Relaxed structures from a DFT study of HfCp2Cl2 adsorbed on amorphous Al2O3 with 7.2 OH per nm²

They can include metastable forms and reference structures, such as a clean host or a free molecule. Learned potentials proposed many of the starting structures, and made any amorphous part.

A slab (Al36C10Cl2H24HfO61), relaxed in r2SCAN+rVV10 with the first 52 atoms held:
134
Lattice="10.3634 0 0 -0.0736 10.699 0 0 0 33" pbc="T T F"
H 0.559 4.656 5
H 9.607 0.713 5.199
H 5.632 10.403 5.731
O 0.467 5.129 5.829
O 9.748 10.666 5.761
H 9.216 6.821 6.071
O 5.081 10.394 6.52
H 5.85 3.325 6.611
H 1.074 0.032 6.696
O 8.667 6.339 6.703
O 9.895 2.857 6.856
O 7.309 9.059 6.923
O 7.394 1.112 7.008
O 5.21 2.731 7.013
O 2.407 3.369 7.13
Al 9.449 4.684 7.081
Al 1.776 5.05 7.104
O 2.843 6.349 7.106
Al 8.641 10.293 7.097
O 1.708 0.529 7.281
Al 1.059 2.227 7.485
Al 5.694 1.061 7.626
O 7.882 4.029 7.639
O 9.609 8.793 7.656
Al 5.698 9.097 7.78
Al 8.473 2.212 7.85
Al 8.071 7.673 7.858
O 3.776 9.044 8.201
Al 3.864 3.176 8.336
O 0.419 4.942 8.326
O 9.387 0.712 8.424
Al 3.141 7.388 8.432
O 4.031 1.361 8.509
O 6.329 7.542 8.528
Al 2.936 10.63 8.5
O 5.972 10.427 8.972
Al 6.879 4.149 9.114
O 0.801 2.328 9.245
O 5.134 4.168 9.174
Al 10.305 8.272 9.16
O 1.593 7.613 9.329
O 9.011 7.104 9.36
O 7.605 2.534 9.503
O 2.728 4.054 9.619
Al 0.226 0.58 9.739
O 4.096 6.629 9.674
Al 0.954 4.024 9.782
O 1.936 10.629 9.955
O 7.274 5.504 10.122
Al 5.875 6.843 10.183
O 9.971 9.604 10.252
Al 4.009 4.947 10.604
Al 5.905 10.113 10.635
Al 8.89 5.938 10.709
O 10.065 4.558 10.968
Al 8.01 1.821 11.093
Al 1.972 7.255 11.076
O 9.741 1.334 11.209
O 6.385 8.441 11.19
O 4.398 10.524 11.464
O 6.897 0.54 11.585
O 2.47 5.643 11.571
O 5.233 5.973 11.62
O 0.256 7.431 11.673
Al 2.562 10.397 11.708
O 4.506 3.574 11.77
Al 10.089 9.134 11.895
O 2.732 8.517 12.038
O 7.598 3.116 12.179
O 2.291 1.446 12.296
O 8.618 5.944 12.524
O 0.873 10.232 12.54
Al 0.392 1.22 12.712
Al 3.47 2.602 12.817
Al 5.994 3.333 12.793
Al 9.702 4.394 12.836
Al 7.058 8.506 12.873
Al 5.317 0.242 13.012
O 8.811 8.653 12.982
Al 2.273 5.356 13.318
Al 5.129 6.14 13.322
O 0.31 2.93 13.354
O 5.035 1.905 13.494
Al 9.961 7.073 13.493
O 0.564 5.559 13.56
H 1.246 3.255 13.689
O 2.633 3.748 13.81
O 6.481 7.15 13.808
O 6.553 9.979 13.788
O 3.695 10.07 13.799
O 9.363 0.948 13.902
O 6.038 4.718 13.922
O 3.488 6.589 13.861
Al 2.827 8.351 13.891
Al 7.637 5.631 14.103
O 0.988 8.11 14.22
O 8.652 4.146 14.337
H 3.326 10.523 14.586
Al 8.002 10.679 14.619
H 0.717 8.828 14.816
Al 9.135 2.522 14.879
O 8.842 6.757 14.95
O 7.54 1.579 15.322
H 8.543 7.591 15.364
O 3.228 8.375 15.704
O 8.46 9.446 15.761
Cl 1.77 0.077 15.917
H 3.683 7.544 15.925
H 4.473 1.047 16.014
H 6.964 1.731 16.074
O 10.044 2.567 16.328
H 0.441 1.991 16.421
H 6.079 9.707 16.606
H 8.865 9.714 16.588
C 4.63 0.597 16.984
H 0.238 8.139 17.035
C 5.452 10.255 17.294
Hf 3.134 9.302 17.632
Cl 4.593 7.178 17.854
C 0.792 8.395 17.926
C 3.927 0.95 18.166
H 3.162 1.708 18.242
H 0.271 10.543 18.293
H 1.878 6.512 18.352
C 1.647 7.529 18.623
C 0.81 9.656 18.586
C 5.334 9.987 18.684
C 4.444 0.16 19.219
H 5.876 9.228 19.223
C 2.226 8.251 19.7
C 1.67 9.552 19.694
H 4.148 0.208 20.254
H 2.947 7.863 20.401
H 1.878 10.339 20.399

A slab (Al36C10Cl2H24HfO61), relaxed in r2SCAN+rVV10 with the first 52 atoms held:
134
Lattice="10.3634 0 0 -0.0736 10.699 0 0 0 33" pbc="T T F"
H 0.559 4.656 5
H 9.607 0.713 5.199
H 5.632 10.403 5.731
O 0.467 5.129 5.829
O 9.748 10.666 5.761
H 9.216 6.821 6.071
O 5.081 10.394 6.52
H 5.85 3.325 6.611
H 1.074 0.032 6.696
O 8.667 6.339 6.703
O 9.895 2.857 6.856
O 7.309 9.059 6.923
O 7.394 1.112 7.008
O 5.21 2.731 7.013
O 2.407 3.369 7.13
Al 9.449 4.684 7.081
Al 1.776 5.05 7.104
O 2.843 6.349 7.106
Al 8.641 10.293 7.097
O 1.708 0.529 7.281
Al 1.059 2.227 7.485
Al 5.694 1.061 7.626
O 7.882 4.029 7.639
O 9.609 8.793 7.656
Al 5.698 9.097 7.78
Al 8.473 2.212 7.85
Al 8.071 7.673 7.858
O 3.776 9.044 8.201
Al 3.864 3.176 8.336
O 0.419 4.942 8.326
O 9.387 0.712 8.424
Al 3.141 7.388 8.432
O 4.031 1.361 8.509
O 6.329 7.542 8.528
Al 2.936 10.63 8.5
O 5.972 10.427 8.972
Al 6.879 4.149 9.114
O 0.801 2.328 9.245
O 5.134 4.168 9.174
Al 10.305 8.272 9.16
O 1.593 7.613 9.329
O 9.011 7.104 9.36
O 7.605 2.534 9.503
O 2.728 4.054 9.619
Al 0.226 0.58 9.739
O 4.096 6.629 9.674
Al 0.954 4.024 9.782
O 1.936 10.629 9.955
O 7.274 5.504 10.122
Al 5.875 6.843 10.183
O 9.971 9.604 10.252
Al 4.009 4.947 10.604
Al 5.879 10.115 10.64
Al 8.889 5.927 10.698
O 10.06 4.549 10.949
Al 8.008 1.814 11.088
Al 2.003 7.275 11.086
O 9.736 1.312 11.227
O 6.377 8.448 11.191
O 4.381 10.534 11.505
O 6.874 0.555 11.566
O 2.488 5.657 11.574
O 5.234 5.971 11.618
O 0.298 7.437 11.681
Al 2.546 10.404 11.683
O 4.516 3.564 11.762
Al 10.098 9.128 11.893
O 2.74 8.549 12.071
O 7.62 3.116 12.173
O 2.318 1.41 12.354
O 8.627 5.931 12.499
O 0.871 10.225 12.558
Al 0.379 1.206 12.743
Al 3.499 2.589 12.831
Al 6.01 3.331 12.783
Al 9.687 4.365 12.812
Al 7.086 8.507 12.872
Al 5.371 0.228 13.031
O 8.837 8.604 12.954
O 0.323 2.925 13.308
Al 2.278 5.355 13.316
Al 5.142 6.141 13.322
O 5.069 1.9 13.493
O 0.56 5.512 13.541
Al 9.993 7.052 13.468
H 1.246 3.249 13.647
O 2.657 3.748 13.806
O 6.498 7.147 13.797
O 6.655 9.998 13.761
O 6.05 4.717 13.913
O 3.508 6.574 13.885
Al 2.888 8.34 13.927
O 9.406 0.948 14.004
O 3.97 9.876 13.951
Al 7.652 5.641 14.078
O 1.061 8.026 14.244
O 8.641 4.139 14.315
Al 8.028 10.649 14.709
Al 9.083 2.536 14.93
O 8.869 6.74 14.923
H 4.251 9.99 14.892
H 0.913 8.007 15.219
H 8.581 7.589 15.329
H 2.924 1.085 15.397
O 7.566 1.547 15.395
H 0.609 10.347 15.575
O 3.178 8.363 15.811
O 8.453 9.348 15.764
H 6.863 1.673 16.038
H 2.938 7.471 16.094
C 2.354 0.904 16.295
C 1.182 0.143 16.394
O 10.006 2.697 16.363
H 9.138 9.373 16.435
H 0.028 3.553 16.55
Cl 5.112 10.445 16.685
Cl 0.802 7.81 17.313
C 2.703 1.354 17.593
Hf 2.831 9.538 17.612
C 0.783 0.133 17.758
H 3.575 1.935 17.845
H 10.206 10.341 18.171
H 5.503 8.034 18.292
C 1.708 0.904 18.484
H 3.265 6.571 18.59
C 4.631 8.303 18.867
C 3.458 7.545 19.013
H 1.665 1.113 19.54
C 4.441 9.539 19.541
H 5.154 10.345 19.589
C 2.535 8.303 19.784
H 1.537 7.998 20.048
C 3.16 9.517 20.131
H 2.73 10.296 20.739

A slab (Al36C10Cl2H24HfO61), relaxed in r2SCAN+rVV10 with the first 52 atoms held:
134
Lattice="10.3634 0 0 -0.0736 10.699 0 0 0 33" pbc="T T F"
H 0.559 4.656 5
H 9.607 0.713 5.199
H 5.632 10.403 5.731
O 0.467 5.129 5.829
O 9.748 10.666 5.761
H 9.216 6.821 6.071
O 5.081 10.394 6.52
H 5.85 3.325 6.611
H 1.074 0.032 6.696
O 8.667 6.339 6.703
O 9.895 2.857 6.856
O 7.309 9.059 6.923
O 7.394 1.112 7.008
O 5.21 2.731 7.013
O 2.407 3.369 7.13
Al 9.449 4.684 7.081
Al 1.776 5.05 7.104
O 2.843 6.349 7.106
Al 8.641 10.293 7.097
O 1.708 0.529 7.281
Al 1.059 2.227 7.485
Al 5.694 1.061 7.626
O 7.882 4.029 7.639
O 9.609 8.793 7.656
Al 5.698 9.097 7.78
Al 8.473 2.212 7.85
Al 8.071 7.673 7.858
O 3.776 9.044 8.201
Al 3.864 3.176 8.336
O 0.419 4.942 8.326
O 9.387 0.712 8.424
Al 3.141 7.388 8.432
O 4.031 1.361 8.509
O 6.329 7.542 8.528
Al 2.936 10.63 8.5
O 5.972 10.427 8.972
Al 6.879 4.149 9.114
O 0.801 2.328 9.245
O 5.134 4.168 9.174
Al 10.305 8.272 9.16
O 1.593 7.613 9.329
O 9.011 7.104 9.36
O 7.605 2.534 9.503
O 2.728 4.054 9.619
Al 0.226 0.58 9.739
O 4.096 6.629 9.674
Al 0.954 4.024 9.782
O 1.936 10.629 9.955
O 7.274 5.504 10.122
Al 5.875 6.843 10.183
O 9.971 9.604 10.252
Al 4.009 4.947 10.604
Al 5.9 10.122 10.645
Al 8.888 5.934 10.697
O 10.05 4.564 10.934
Al 8.016 1.819 11.084
Al 1.985 7.279 11.087
O 9.735 1.319 11.196
O 6.384 8.442 11.19
O 4.402 10.511 11.515
O 6.91 0.546 11.576
O 2.476 5.661 11.562
O 5.235 5.972 11.626
O 0.258 7.433 11.672
Al 2.557 10.398 11.7
O 4.528 3.56 11.758
Al 10.091 9.135 11.901
O 2.72 8.542 12.082
O 7.644 3.14 12.162
O 2.349 1.412 12.34
O 8.621 5.924 12.518
O 0.861 10.248 12.543
Al 0.39 1.233 12.685
Al 3.522 2.585 12.845
Al 6.024 3.336 12.761
Al 9.69 4.343 12.788
Al 7.059 8.495 12.87
O 8.811 8.66 12.991
Al 5.333 0.222 13.065
O 0.395 2.953 13.158
Al 2.282 5.367 13.302
Al 5.138 6.135 13.333
O 5.107 1.911 13.494
H 1.298 3.275 13.527
O 0.56 5.512 13.536
Al 9.97 7.032 13.456
O 2.687 3.769 13.795
O 6.506 7.134 13.813
O 6.617 9.98 13.787
O 9.384 1.012 13.927
O 6.067 4.705 13.916
O 3.502 6.578 13.879
O 3.858 10.005 13.935
Al 2.844 8.34 13.965
Al 7.659 5.606 14.098
O 0.97 8.052 14.181
O 8.693 4.096 14.334
Al 8.1 10.598 14.592
O 8.875 6.712 14.944
H 3.808 10.169 14.894
Al 9.059 2.517 15.031
H 0.78 8.425 15.052
H 8.603 7.561 15.348
O 7.639 1.424 15.483
H 0.985 1.858 15.523
O 2.993 8.589 15.721
O 8.647 9.379 15.718
O 0.237 2.312 15.936
H 6.963 1.625 16.131
H 2.89 4.526 16.076
H 0.385 5.5 16.124
H 2.888 7.832 16.299
Cl 2.902 1.778 16.703
H 8.68 9.589 16.651
C 2.327 4.796 16.956
C 1.012 5.294 16.98
Cl 8.674 3.558 17.397
Hf 0.902 2.948 17.856
H 0.911 10.498 17.978
C 2.74 4.57 18.298
C 0.612 5.4 18.342
H 8.96 0.933 18.501
H 3.693 4.165 18.602
C 0.779 0.57 18.706
H 10.011 5.734 18.688
C 9.9 1.163 18.977
C 1.689 4.984 19.148
H 2.814 1.013 19.491
C 1.758 1.225 19.5
C 10.1 2.202 19.926
H 1.699 4.972 20.226
C 1.107 2.204 20.273
H 9.336 2.855 20.318
H 1.58 2.855 20.99

A slab (Al36C10Cl2H24HfO61), relaxed in r2SCAN+rVV10 with the first 52 atoms held:
134
Lattice="10.3634 0 0 -0.0736 10.699 0 0 0 33" pbc="T T F"
H 0.559 4.656 5
H 9.607 0.713 5.199
H 5.632 10.403 5.731
O 0.467 5.129 5.829
O 9.748 10.666 5.761
H 9.216 6.821 6.071
O 5.081 10.394 6.52
H 5.85 3.325 6.611
H 1.074 0.032 6.696
O 8.667 6.339 6.703
O 9.895 2.857 6.856
O 7.309 9.059 6.923
O 7.394 1.112 7.008
O 5.21 2.731 7.013
O 2.407 3.369 7.13
Al 9.449 4.684 7.081
Al 1.776 5.05 7.104
O 2.843 6.349 7.106
Al 8.641 10.293 7.097
O 1.708 0.529 7.281
Al 1.059 2.227 7.485
Al 5.694 1.061 7.626
O 7.882 4.029 7.639
O 9.609 8.793 7.656
Al 5.698 9.097 7.78
Al 8.473 2.212 7.85
Al 8.071 7.673 7.858
O 3.776 9.044 8.201
Al 3.864 3.176 8.336
O 0.419 4.942 8.326
O 9.387 0.712 8.424
Al 3.141 7.388 8.432
O 4.031 1.361 8.509
O 6.329 7.542 8.528
Al 2.936 10.63 8.5
O 5.972 10.427 8.972
Al 6.879 4.149 9.114
O 0.801 2.328 9.245
O 5.134 4.168 9.174
Al 10.305 8.272 9.16
O 1.593 7.613 9.329
O 9.011 7.104 9.36
O 7.605 2.534 9.503
O 2.728 4.054 9.619
Al 0.226 0.58 9.739
O 4.096 6.629 9.674
Al 0.954 4.024 9.782
O 1.936 10.629 9.955
O 7.274 5.504 10.122
Al 5.875 6.843 10.183
O 9.971 9.604 10.252
Al 4.009 4.947 10.604
Al 5.888 10.125 10.644
Al 8.891 5.932 10.699
O 10.054 4.548 10.954
Al 8.021 1.818 11.087
Al 1.986 7.278 11.084
O 9.748 1.327 11.22
O 6.377 8.447 11.19
O 4.389 10.531 11.511
O 6.895 0.556 11.57
O 2.472 5.659 11.558
O 5.236 5.968 11.619
O 0.265 7.43 11.669
Al 2.549 10.398 11.682
O 4.517 3.562 11.764
Al 10.094 9.133 11.901
O 2.73 8.538 12.07
O 7.638 3.125 12.181
O 2.309 1.432 12.296
O 8.611 5.933 12.511
O 0.88 10.231 12.538
Al 0.409 1.213 12.724
Al 3.491 2.582 12.831
Al 6.012 3.325 12.775
Al 9.67 4.359 12.814
Al 7.065 8.501 12.87
O 8.819 8.635 12.981
Al 5.344 0.223 13.055
O 0.309 2.924 13.339
Al 2.264 5.365 13.295
Al 5.126 6.137 13.32
O 5.069 1.905 13.495
O 0.546 5.514 13.536
Al 9.963 7.043 13.462
H 1.241 3.259 13.656
O 2.645 3.762 13.781
O 6.488 7.14 13.805
O 6.628 9.987 13.77
O 6.038 4.708 13.919
O 3.494 6.562 13.874
Al 2.853 8.328 13.949
O 3.946 9.903 13.932
O 9.418 0.933 13.954
Al 7.638 5.633 14.089
O 0.985 8.05 14.181
O 8.638 4.14 14.343
Al 8.051 10.643 14.638
Al 9.094 2.515 14.889
O 8.854 6.743 14.941
H 3.978 10.016 14.898
H 0.851 8.319 15.1
O 7.544 1.544 15.305
H 8.574 7.595 15.334
Cl 2.329 1.119 15.572
H 4.427 3.737 15.731
O 2.999 8.499 15.738
O 8.536 9.43 15.796
H 6.86 1.66 15.976
H 3.109 7.663 16.193
H 1.81 4.022 16.272
H 0.366 2.006 16.387
O 9.986 2.613 16.364
C 3.986 3.783 16.716
H 8.263 9.544 16.708
C 2.606 3.943 16.997
Cl 5.385 0.623 17.429
H 0.863 10.147 17.388
Hf 3.196 1.636 17.755
C 4.669 3.662 17.946
H 5.73 3.51 18.07
C 1.412 10.546 18.227
H 3.199 9.247 18.262
C 2.435 3.896 18.395
C 2.645 10.062 18.699
H 0.26 1.609 18.823
H 1.492 3.981 18.913
C 1.138 0.997 18.978
C 3.716 3.711 18.989
C 3.131 0.195 19.775
C 2.148 1.191 19.957
H 3.93 3.65 20.045
H 4.047 0.093 20.337
H 2.166 1.974 20.698
